Relaxed structures from a DFT study of these cases:
- Ge on Ga's site near the interface of amorphous Al2O3 on amorphous InGaZnO4
- Ge on Ga's site with added H near the interface of amorphous Al2O3 on amorphous InGaZnO4

They can include metastable forms and reference structures, such as a clean host or a free molecule. Learned potentials proposed many of the starting structures, and made any amorphous part.

A periodic cell (Al52Ga19GeIn20O158Zn20, net moment 1 μB), relaxed in r2SCAN:
270
Lattice="11 0 0 0 11 0 0 0 25.6374" pbc="T T T"
O 7.578 9.491 0.202
O 0.28 9.921 0.22
Ga 8.298 3.769 0.312
In 2.569 3.956 0.496
O 5.698 7.19 0.636
Zn 6.969 0.265 0.699
Zn 3.551 0.552 0.682
In 9.413 9.097 1.043
Ga 5.689 5.305 1.071
O 8.965 5.347 1.087
In 3.574 7.524 1.077
O 1.389 7.729 1.124
O 5.841 3.235 1.162
In 10.951 6.149 1.174
O 3.835 5.396 1.306
O 3.08 2.21 1.644
O 9.086 2.677 1.596
Zn 10.991 2.897 1.642
O 3.337 9.823 1.59
O 0.401 0.97 1.729
Zn 1.459 9.654 1.835
O 0.941 4.476 2.17
O 5.817 0.302 2.345
O 8.776 10.627 2.427
O 9.641 7.558 2.523
Ga 5.785 2.135 2.571
O 6.388 5.559 2.851
Zn 8.443 5.83 2.954
Ga 10.35 0.313 3.078
O 4.29 7.708 3.082
Ga 2.833 2.042 3.444
Zn 8.856 2.894 3.503
O 0.388 9.742 3.485
In 4.261 9.893 3.489
O 1.038 6.719 3.688
O 7.155 2.119 3.809
O 4.585 2.706 3.89
Zn 4.974 4.719 3.968
Ga 1.324 4.878 3.976
Ga 10.729 7.991 3.966
In 7.362 10.942 4.114
O 2.906 0.382 4.178
O 9.376 4.568 4.243
Zn 2.857 7.129 4.254
In 6.031 7.332 4.283
O 1.606 3.017 4.353
O 10.095 1.485 4.471
O 6.017 9.399 4.458
O 3.195 5.203 4.579
O 7.936 6.896 4.969
Zn 1.58 10.209 5.031
O 2.933 8.845 5.11
O 8.762 10.081 5.445
Ga 5.713 2.46 5.495
O 6.17 4.266 5.523
Zn 0.128 2.974 5.668
O 10.657 8.146 5.768
O 6.572 0.923 5.924
O 0.849 4.937 5.911
In 8.297 4.992 5.955
O 5.058 6.836 6.121
In 2.792 4.122 6.435
In 9.757 0.568 6.464
In 8.653 8.251 6.544
O 4.148 2.407 6.607
O 0.825 10.783 6.733
Zn 0.274 6.56 6.753
In 3.861 8.31 6.905
O 9.72 2.662 7.026
Zn 2.74 0.972 7.053
O 1.506 2.57 7.189
Zn 5.667 5.398 7.34
O 4.145 10.43 7.278
O 9.385 6.327 7.389
O 1.728 7.704 7.627
In 6.347 10.848 7.645
O 7.029 8.843 7.748
O 7.423 4.432 7.785
Ga 0.806 9.325 7.893
O 8.422 0.435 8.126
O 4.014 4.559 8.122
In 8.074 2.564 8.517
Ga 4.399 2.717 8.574
O 6.056 1.875 8.667
O 10.121 9.077 8.652
In 0.214 3.079 8.784
Zn 8.516 5.531 9.019
O 4.19 8.341 9.004
O 3.309 1.186 9.096
Ga 3.866 10.245 9.17
O 5.968 6.114 9.266
O 1.957 9.79 9.361
O 10.91 1.167 9.582
Zn 2.241 7.663 9.592
In 6.306 8.156 9.579
O 9.414 3.831 9.669
O 5.658 10.37 9.859
O 1.657 3.945 10.016
In 9.344 10.91 9.972
Zn 1.628 0.572 10.073
Ga 9.996 7.917 10.147
Ga 4.666 5.274 10.229
O 8.323 7.086 10.237
O 4.509 3.42 10.42
O 0.506 6.94 10.409
Zn 6.1 1.251 10.564
O 8.044 1.491 10.585
O 3.282 6.513 10.767
Ga 2.833 3.043 11.203
O 9.791 9.374 11.328
In 1.069 5.298 11.612
O 2.176 1.41 11.694
In 9.169 2.818 11.719
O 3.406 9.195 11.848
O 5.383 5.927 12.011
Zn 7.602 6.285 11.96
Ge 4.261 7.441 12.009
O 5.835 8.417 12.039
O 5.192 1.183 12.243
O 10.94 3.61 12.289
O 8.11 4.526 12.401
Zn 5.023 10.293 12.35
O 2.766 4.294 12.533
O 10.102 1.025 12.779
Ga 0.922 1.255 13.02
Ga 9.806 8.963 13.123
O 8.309 7.757 13.22
Ga 2.258 9.092 13.319
Zn 4.313 4.843 13.445
O 0.556 8.251 13.443
O 3.352 7.249 13.489
O 0.452 5.609 13.643
Ga 5.913 2.009 13.681
O 7.763 2.161 13.749
Ga 6.719 8.418 13.838
O 1.567 10.743 13.882
O 5.851 3.821 14.009
Al 0.046 3.959 14.084
Al 7.74 4.036 14.053
O 6.261 10.172 14.069
O 0.99 2.479 14.345
O 9.503 9.917 14.64
Al 0.606 6.955 14.676
In 9.304 1.057 14.786
O 9.418 3.739 14.857
O 7.474 5.563 15.033
O 3.114 9.178 15.058
O 5.728 7.581 15.241
Al 3.675 7.473 15.344
O 5.316 1.428 15.376
O 4.141 5.665 15.375
Al 1.976 10.422 15.631
O 1.992 6.742 15.688
O 10.208 7.227 15.686
Al 6.189 10.914 15.673
O 3.081 3.381 15.828
Al 5.842 5.654 15.833
Al 1.417 2.498 16.084
O 0.671 4.25 16.063
Al 2.46 5.026 16.084
Al 8.63 6.478 16.075
Al 9.837 8.972 16.132
O 7.828 0.296 16.225
O 2.268 0.979 16.304
O 8.164 8.24 16.341
Al 4.602 2.737 16.415
O 0.505 9.649 16.355
O 10.547 1.85 16.495
Al 9.815 3.544 16.676
O 5.762 4.069 16.779
O 5.527 9.731 16.79
Al 6.506 8.199 16.942
O 8.924 5.114 17.197
O 8.081 2.777 17.258
O 3.956 7.649 17.296
O 6.661 6.37 17.366
Al 7.286 4.286 17.641
O 2.75 10.146 17.685
Al 7.897 1.123 17.785
O 4.303 1.92 17.933
O 2.518 5.203 17.853
Al 4.204 9.293 17.865
Al 2.645 1.04 18.145
O 1.552 2.57 18.054
Al 1.01 9.576 18.065
Al 2.736 6.861 18.349
O 10.326 3.499 18.5
O 10.172 9.083 18.492
O 6.481 0.506 18.647
Al 10.889 1.77 18.622
Al 1.155 4.29 18.643
O 1.375 7.938 18.552
O 6.74 8.482 18.715
O 0.88 0.192 18.816
O 9.327 0.79 18.755
O 0.119 5.737 18.873
Al 9.462 5.034 19.211
Al 7.205 6.768 19.152
O 7.473 4.729 19.341
O 8.945 6.827 19.313
Al 10.698 7.425 19.254
Al 5.12 1.495 19.479
O 4.555 9.327 19.641
Al 9.481 10.275 19.644
Al 6.383 9.95 19.803
O 3.339 0.869 19.889
O 3.458 6.729 19.956
O 1.872 4.238 20.345
O 5.946 6.373 20.346
O 0.451 1.907 20.433
O 5.993 2.787 20.451
O 7.999 10.154 20.509
Al 0.98 0.192 20.707
Al 6.151 4.609 20.793
Al 4.849 7.748 20.757
O 2.066 9.747 20.836
O 5.57 0.336 20.881
O 9.774 4.705 20.939
O 0.11 7.471 20.983
Al 3.757 10.453 20.959
Al 2.947 5.463 21.067
O 10.456 10.347 21.065
Al 1.29 2.99 21.477
O 6.21 8.762 21.457
O 4.377 4.557 21.628
Al 6.601 1.647 21.825
Al 0.057 5.782 21.811
Al 1.661 8.171 21.769
O 3.615 8.256 22.006
Al 7.591 9.609 22.144
O 8.266 2.338 22.249
O 1.825 6.282 22.156
O 7.189 4.853 22.298
Al 8.872 4.195 22.39
O 1.003 0.466 22.52
O 2.69 2.453 22.493
O 0.438 3.978 22.635
O 3.867 10.931 22.762
Al 4.14 3.362 22.918
Al 10.61 10.241 22.865
O 6.982 0.096 23.003
O 9.066 9.079 22.987
O 5.609 2.393 23.124
O 9.783 5.945 23.08
Al 2.468 0.854 23.306
O 0.768 8.856 23.265
O 5.024 6.438 23.566
Al 4.147 7.91 23.634
Al 6.578 5.763 23.704
Al 9.28 7.464 23.765
Al 5.348 10.832 23.753
Al 8.712 1.735 23.875
O 10.003 0.538 24.174
O 9.314 3.551 24.198
O 7.577 7.172 24.182
O 5.361 9.123 24.243
Al 0.1 3.946 24.333
O 4.056 3.479 24.681
O 2.829 8.049 24.758
O 2.149 0.545 24.965
Al 5.713 2.646 25.021
Al 1.045 8.397 25.008
O 6.694 4.613 25.087
O 5.198 0.816 25.233
O 7.504 1.958 25.176
O 0.992 5.165 25.208
O 10.27 7.668 25.223
Al 6.562 8.23 25.199
O 0.584 2.585 25.338
Al 0.443 0.753 25.5

A periodic cell (Al52Ga19GeIn20O158Zn20, charge +1), relaxed in r2SCAN:
270
Lattice="11 0 0 0 11 0 0 0 25.6374" pbc="T T T"
O 7.574 9.479 0.221
O 0.275 9.911 0.235
Ga 8.303 3.751 0.312
In 2.576 3.948 0.498
Zn 6.945 0.25 0.68
Zn 3.544 0.542 0.673
O 5.704 7.186 0.655
In 9.411 9.084 1.048
Ga 5.695 5.3 1.073
O 8.972 5.327 1.096
In 3.578 7.513 1.078
O 1.392 7.718 1.135
O 5.845 3.226 1.172
In 10.953 6.137 1.166
O 3.841 5.385 1.325
O 3.083 2.198 1.649
O 9.088 2.661 1.608
Zn 10.994 2.888 1.637
O 3.34 9.821 1.602
O 0.409 0.962 1.738
Zn 1.462 9.645 1.834
O 0.936 4.467 2.184
O 5.828 0.286 2.359
O 9.644 7.543 2.534
O 8.791 10.599 2.461
Ga 5.795 2.12 2.572
O 6.396 5.557 2.863
Zn 8.451 5.812 2.951
Ga 10.363 0.305 3.085
O 4.301 7.705 3.088
Ga 2.843 2.028 3.446
Zn 8.859 2.882 3.506
O 0.4 9.731 3.495
In 4.272 9.888 3.491
O 1.047 6.709 3.71
O 7.158 2.105 3.822
O 4.596 2.693 3.894
Zn 4.98 4.704 3.961
Ga 1.337 4.869 3.979
Ga 10.737 7.982 3.966
In 7.373 10.926 4.121
O 2.921 0.376 4.2
Zn 2.867 7.12 4.249
O 9.367 4.553 4.26
In 6.038 7.325 4.282
O 1.631 3.009 4.372
O 10.108 1.47 4.488
O 6.021 9.393 4.48
O 3.206 5.195 4.582
O 7.935 6.894 4.988
Zn 1.589 10.196 5.031
O 2.939 8.832 5.115
Ga 5.733 2.446 5.491
O 6.175 4.256 5.527
O 8.761 10.072 5.474
Zn 0.137 2.957 5.669
O 10.658 8.134 5.77
O 6.613 0.924 5.945
O 0.857 4.918 5.919
In 8.287 4.99 5.96
O 5.072 6.829 6.124
In 2.803 4.085 6.415
In 9.765 0.555 6.479
O 4.168 2.379 6.605
In 8.666 8.238 6.557
Zn 0.284 6.547 6.741
O 0.827 10.764 6.731
In 3.872 8.299 6.9
Zn 2.764 0.956 7.047
O 9.736 2.64 7.038
O 1.518 2.543 7.191
Zn 5.662 5.382 7.343
O 4.162 10.415 7.267
O 9.394 6.314 7.393
O 1.734 7.695 7.624
In 6.372 10.829 7.647
O 7.431 4.42 7.789
O 7.05 8.822 7.764
Ga 0.816 9.315 7.896
O 8.442 0.419 8.147
O 4.014 4.538 8.096
In 8.084 2.551 8.524
Ga 4.414 2.709 8.571
O 6.072 1.869 8.676
O 10.132 9.07 8.652
In 0.225 3.061 8.784
Zn 8.525 5.518 9.025
O 4.201 8.331 8.994
O 3.337 1.163 9.093
Ga 3.887 10.231 9.158
O 5.968 6.1 9.268
O 1.974 9.777 9.354
O 10.948 1.135 9.544
Zn 2.247 7.649 9.586
In 6.304 8.139 9.585
O 9.425 3.816 9.667
O 5.697 10.35 9.814
O 1.652 3.948 10.01
In 9.376 10.921 9.995
Zn 1.661 0.558 10.077
Ga 9.996 7.914 10.145
O 8.323 7.084 10.228
Ga 4.682 5.27 10.262
O 4.503 3.421 10.411
O 0.502 6.933 10.398
Zn 6.115 1.219 10.562
O 8.059 1.482 10.585
O 3.295 6.52 10.762
Ga 2.829 3.053 11.201
O 9.778 9.369 11.324
In 1.052 5.294 11.615
O 2.18 1.418 11.687
In 9.161 2.81 11.743
O 3.416 9.202 11.848
O 5.387 5.926 12.018
Zn 7.612 6.293 11.973
Ge 4.267 7.445 12.009
O 5.846 8.415 12.011
O 5.204 1.169 12.231
O 10.938 3.603 12.29
O 8.109 4.531 12.392
Zn 5.006 10.288 12.406
O 2.766 4.31 12.52
O 10.107 1.003 12.757
Ga 0.925 1.25 13.016
Ga 9.811 8.976 13.13
O 8.313 7.768 13.208
Ga 2.259 9.086 13.32
O 0.553 8.25 13.431
Zn 4.303 4.842 13.464
O 3.353 7.253 13.483
O 0.431 5.614 13.633
Ga 5.92 2.007 13.669
O 7.773 2.16 13.719
Ga 6.729 8.415 13.847
O 1.575 10.741 13.872
O 5.854 3.817 13.991
Al 7.737 4.043 14.048
Al 0.045 3.96 14.094
O 6.253 10.165 14.067
O 0.985 2.473 14.336
O 9.506 9.92 14.649
Al 0.596 6.957 14.674
In 9.307 1.058 14.785
O 9.41 3.733 14.851
O 7.472 5.573 15.021
O 3.123 9.181 15.049
O 5.725 7.583 15.234
Al 3.675 7.475 15.345
O 5.315 1.429 15.36
O 4.143 5.667 15.37
Al 1.985 10.424 15.628
O 1.991 6.741 15.673
O 10.205 7.23 15.691
Al 6.183 10.915 15.674
O 3.082 3.385 15.814
Al 5.844 5.661 15.835
O 0.668 4.251 16.038
Al 1.416 2.497 16.077
Al 2.456 5.027 16.08
Al 8.626 6.48 16.079
O 7.822 0.301 16.215
Al 9.839 8.975 16.154
O 2.274 0.983 16.295
O 8.157 8.245 16.328
O 0.516 9.647 16.343
Al 4.602 2.739 16.405
O 10.545 1.849 16.483
Al 9.805 3.538 16.675
O 5.766 4.07 16.766
O 5.524 9.73 16.788
Al 6.507 8.203 16.946
O 8.919 5.11 17.191
O 8.079 2.773 17.256
O 3.952 7.648 17.292
O 6.662 6.374 17.361
Al 7.284 4.281 17.642
O 2.753 10.148 17.675
Al 7.896 1.119 17.782
O 2.511 5.202 17.846
O 4.308 1.923 17.925
Al 4.204 9.291 17.867
O 1.55 2.57 18.046
Al 2.649 1.042 18.138
Al 1.016 9.576 18.054
Al 2.734 6.858 18.35
O 10.326 3.495 18.495
O 1.374 7.94 18.55
O 10.164 9.081 18.459
O 6.48 0.504 18.645
Al 10.89 1.767 18.624
Al 1.157 4.287 18.648
O 9.328 0.784 18.748
O 6.739 8.481 18.716
O 0.882 0.187 18.811
O 0.12 5.733 18.871
Al 9.462 5.033 19.208
Al 7.204 6.766 19.153
Al 10.699 7.422 19.247
O 7.47 4.731 19.339
O 8.946 6.827 19.304
Al 5.122 1.498 19.474
O 4.553 9.326 19.642
Al 9.479 10.267 19.633
Al 6.382 9.95 19.804
O 3.343 0.873 19.881
O 3.457 6.724 19.955
O 1.875 4.231 20.346
O 0.452 1.9 20.43
O 5.947 6.373 20.351
O 5.993 2.789 20.452
O 8.001 10.149 20.506
Al 0.979 0.184 20.703
Al 6.151 4.609 20.798
Al 4.846 7.747 20.758
O 2.073 9.746 20.84
O 5.571 0.339 20.881
O 9.771 4.706 20.937
O 0.11 7.471 20.977
Al 3.76 10.461 20.953
Al 2.946 5.46 21.07
O 10.458 10.33 21.054
Al 1.289 2.983 21.477
O 6.205 8.765 21.462
O 4.377 4.559 21.639
Al 6.601 1.649 21.824
Al 0.053 5.781 21.807
Al 1.663 8.165 21.768
O 3.613 8.236 22.012
Al 7.593 9.606 22.142
O 1.818 6.274 22.157
O 8.268 2.334 22.252
O 7.191 4.847 22.303
Al 8.877 4.189 22.391
O 0.995 0.461 22.518
O 2.687 2.447 22.499
O 0.426 3.964 22.634
O 3.866 10.926 22.761
Al 4.139 3.357 22.921
Al 10.608 10.231 22.857
O 6.987 0.094 23.008
O 9.066 9.072 22.989
O 5.609 2.388 23.129
O 9.786 5.938 23.084
Al 2.462 0.843 23.302
O 0.767 8.849 23.269
O 5.028 6.433 23.599
Al 4.147 7.903 23.64
Al 6.583 5.755 23.71
Al 5.349 10.826 23.747
Al 9.281 7.457 23.766
Al 8.709 1.721 23.875
O 10.002 0.527 24.18
O 9.314 3.541 24.209
O 7.582 7.163 24.194
Al 0.102 3.932 24.333
O 5.361 9.12 24.251
O 4.059 3.472 24.688
O 2.83 8.046 24.77
O 2.143 0.527 24.963
Al 5.715 2.642 25.023
Al 1.045 8.391 25.01
O 6.697 4.605 25.098
O 5.198 0.807 25.236
O 7.505 1.949 25.183
O 0.999 5.148 25.214
O 10.271 7.658 25.23
Al 6.561 8.22 25.202
O 0.586 2.574 25.345
Al 0.438 0.741 25.5

A periodic cell (Al52Ga19GeIn20O158Zn20, charge +1), relaxed in r2SCAN:
270
Lattice="11 0 0 0 11 0 0 0 25.6374" pbc="T T T"
O 7.565 9.485 0.219
O 0.266 9.915 0.229
Ga 8.299 3.752 0.298
In 2.573 3.957 0.494
Zn 6.934 0.253 0.675
Zn 3.531 0.554 0.669
O 5.706 7.194 0.654
In 9.405 9.093 1.034
Ga 5.693 5.309 1.06
O 8.98 5.324 1.083
In 3.583 7.527 1.066
O 1.393 7.726 1.128
O 5.831 3.233 1.167
In 10.955 6.144 1.157
O 3.839 5.395 1.322
O 9.079 2.661 1.597
Zn 10.985 2.894 1.617
O 3.335 9.841 1.613
O 0.405 0.97 1.728
O 3.075 2.207 1.653
Zn 1.458 9.656 1.82
O 0.935 4.463 2.176
O 5.832 0.299 2.369
O 9.636 7.553 2.52
O 8.786 10.608 2.455
Ga 5.797 2.134 2.569
O 6.407 5.568 2.848
Zn 8.457 5.819 2.93
Ga 10.359 0.316 3.072
O 4.32 7.721 3.071
Ga 2.847 2.04 3.448
Zn 8.868 2.893 3.493
O 0.394 9.744 3.478
In 4.267 9.905 3.499
O 1.039 6.719 3.676
O 7.162 2.132 3.82
O 4.601 2.712 3.894
Zn 4.991 4.723 3.94
Ga 10.733 7.994 3.945
Ga 1.321 4.886 3.963
In 7.372 10.937 4.106
O 2.921 0.401 4.235
O 9.412 4.564 4.229
Zn 2.864 7.13 4.191
In 6.058 7.341 4.262
O 1.655 3.035 4.393
O 10.121 1.486 4.476
O 6.021 9.405 4.481
O 3.215 5.218 4.553
O 7.956 6.902 4.975
Zn 1.569 10.196 5.022
O 2.917 8.832 5.072
Ga 5.761 2.478 5.475
O 6.206 4.286 5.51
O 8.757 10.095 5.473
Zn 0.142 2.986 5.67
O 10.681 8.167 5.747
O 6.602 0.936 5.919
O 0.866 4.959 5.904
In 8.372 5.008 5.945
O 5.088 6.857 6.105
In 2.802 4.103 6.357
In 9.78 0.577 6.466
In 8.692 8.248 6.54
O 4.186 2.448 6.603
Zn 0.335 6.601 6.741
O 0.839 10.79 6.729
In 3.855 8.32 6.855
Zn 2.763 0.982 6.986
O 9.753 2.67 7.023
O 1.539 2.59 7.196
O 4.131 10.444 7.184
Zn 5.767 5.423 7.262
O 9.45 6.339 7.37
O 1.753 7.733 7.648
In 6.418 10.839 7.609
O 7.488 4.472 7.765
O 7.085 8.82 7.751
Ga 0.85 9.358 7.921
O 4.035 4.623 8.047
O 8.477 0.444 8.137
In 8.129 2.589 8.522
Ga 4.433 2.693 8.545
O 6.12 1.954 8.636
O 10.18 9.101 8.688
In 0.277 3.096 8.814
O 4.195 8.361 8.936
O 3.337 1.198 9.046
Zn 8.592 5.546 9.012
Ga 3.902 10.284 9.073
O 6.004 6.104 9.308
O 2.009 9.83 9.366
O 10.99 1.167 9.559
In 6.3 8.166 9.561
O 5.703 10.461 9.64
O 9.474 3.841 9.663
Zn 2.329 7.748 9.668
Ga 4.462 5.285 9.806
O 1.707 4.038 10.024
In 9.416 10.938 9.994
Zn 1.71 0.604 10.108
O 8.437 7.064 10.232
Ga 10.076 7.945 10.187
O 4.488 3.492 10.343
Zn 6.156 1.232 10.509
O 0.626 7.011 10.463
O 8.095 1.505 10.564
O 3.515 6.547 10.804
Ga 2.874 3.124 11.24
O 9.794 9.396 11.351
O 5.835 8.606 11.61
O 2.207 1.492 11.707
In 1.067 5.327 11.671
In 9.177 2.814 11.765
O 3.402 9.25 11.876
Zn 7.757 6.312 11.975
Ge 4.356 7.57 12.049
O 5.239 1.195 12.176
O 10.962 3.622 12.296
O 8.117 4.527 12.395
Zn 5.044 10.32 12.379
O 2.844 4.408 12.532
O 10.113 1.026 12.764
O 5.695 6.494 12.778
Ga 0.935 1.265 13.025
O 8.304 7.778 13.22
Ga 9.768 8.995 13.165
Ga 2.243 9.073 13.342
Zn 4.37 4.998 13.477
O 3.305 7.316 13.471
O 0.516 8.263 13.458
Ga 5.906 2.033 13.639
O 7.763 2.165 13.711
O 0.408 5.625 13.66
Ga 6.588 8.119 13.79
O 1.563 10.746 13.871
O 5.844 3.831 13.951
O 6.152 9.939 14.028
Al 0.035 3.967 14.12
Al 7.719 4.058 14.056
O 0.991 2.488 14.342
Al 0.572 6.973 14.699
O 9.5 9.934 14.691
In 9.284 1.059 14.791
O 9.394 3.735 14.856
O 7.453 5.573 15.059
O 3.094 9.186 15.09
O 5.283 1.379 15.293
O 4.107 5.667 15.399
Al 3.642 7.48 15.383
O 5.684 7.551 15.37
Al 1.949 10.425 15.627
Al 6.135 10.827 15.585
O 1.966 6.737 15.691
O 10.186 7.226 15.721
O 3.067 3.372 15.834
Al 5.812 5.67 15.881
O 0.653 4.245 16.049
Al 1.405 2.494 16.088
Al 2.445 5.019 16.091
Al 8.612 6.476 16.117
O 7.748 0.297 16.169
Al 9.817 8.97 16.194
O 2.252 0.974 16.303
Al 4.591 2.699 16.382
O 8.147 8.229 16.387
O 0.502 9.639 16.361
O 10.527 1.844 16.479
Al 9.781 3.528 16.684
O 5.748 4.043 16.753
O 5.509 9.732 16.81
Al 6.49 8.197 16.975
O 8.908 5.097 17.215
O 8.057 2.763 17.252
O 3.909 7.65 17.325
O 6.651 6.337 17.414
Al 7.26 4.275 17.65
Al 7.852 1.097 17.749
O 2.734 10.154 17.714
O 4.303 1.891 17.91
O 2.489 5.196 17.859
Al 4.183 9.293 17.878
Al 2.636 1.034 18.143
O 1.532 2.558 18.054
Al 1.003 9.569 18.068
Al 2.704 6.851 18.37
O 10.308 3.481 18.502
O 10.138 9.069 18.459
Al 10.863 1.754 18.623
O 1.347 7.934 18.574
O 6.468 0.493 18.663
O 9.296 0.765 18.715
Al 1.139 4.275 18.655
O 6.714 8.466 18.744
O 0.847 0.178 18.823
O 0.102 5.721 18.889
Al 9.442 5.017 19.216
Al 7.188 6.753 19.176
O 8.928 6.812 19.326
Al 10.675 7.412 19.259
O 7.456 4.704 19.357
Al 5.107 1.487 19.473
Al 9.458 10.264 19.627
O 4.538 9.325 19.656
Al 6.365 9.947 19.813
O 3.328 0.877 19.889
O 3.442 6.717 19.967
O 0.426 1.896 20.435
O 1.866 4.221 20.351
O 5.932 6.363 20.372
O 5.966 2.781 20.458
O 7.986 10.144 20.513
Al 0.956 0.18 20.705
Al 6.136 4.598 20.802
Al 4.833 7.744 20.76
O 2.055 9.746 20.846
O 5.554 0.333 20.894
O 9.758 4.694 20.946
O 0.089 7.466 20.99
Al 3.742 10.459 20.956
Al 2.933 5.451 21.078
O 10.436 10.327 21.053
Al 1.276 2.974 21.476
O 6.191 8.758 21.479
O 4.363 4.554 21.651
Al 6.585 1.643 21.819
Al 0.041 5.771 21.809
Al 1.649 8.16 21.767
O 3.597 8.235 22.013
Al 7.582 9.601 22.146
O 8.25 2.329 22.247
O 1.804 6.27 22.16
O 7.176 4.838 22.31
Al 8.858 4.176 22.39
O 0.975 0.457 22.522
O 2.673 2.437 22.501
O 0.425 3.963 22.634
O 3.85 10.919 22.767
Al 4.125 3.344 22.921
Al 10.592 10.225 22.855
O 6.985 0.094 23.016
O 9.055 9.069 22.994
O 5.593 2.373 23.132
O 9.78 5.927 23.096
Al 2.446 0.836 23.301
O 0.756 8.848 23.268
O 5.019 6.441 23.613
Al 4.142 7.913 23.635
Al 6.573 5.759 23.706
Al 5.339 10.833 23.745
Al 9.278 7.452 23.763
Al 8.686 1.706 23.867
O 9.985 0.522 24.182
O 9.303 3.532 24.202
O 7.577 7.164 24.191
Al 0.09 3.938 24.326
O 5.354 9.127 24.253
O 4.051 3.47 24.688
O 2.827 8.063 24.768
O 2.131 0.529 24.964
Al 5.704 2.64 25.022
Al 1.04 8.397 25.005
O 6.694 4.611 25.098
O 5.188 0.807 25.242
O 7.491 1.951 25.182
O 0.995 5.149 25.21
O 10.267 7.66 25.228
Al 6.556 8.224 25.193
O 0.576 2.578 25.335
Al 0.424 0.746 25.489
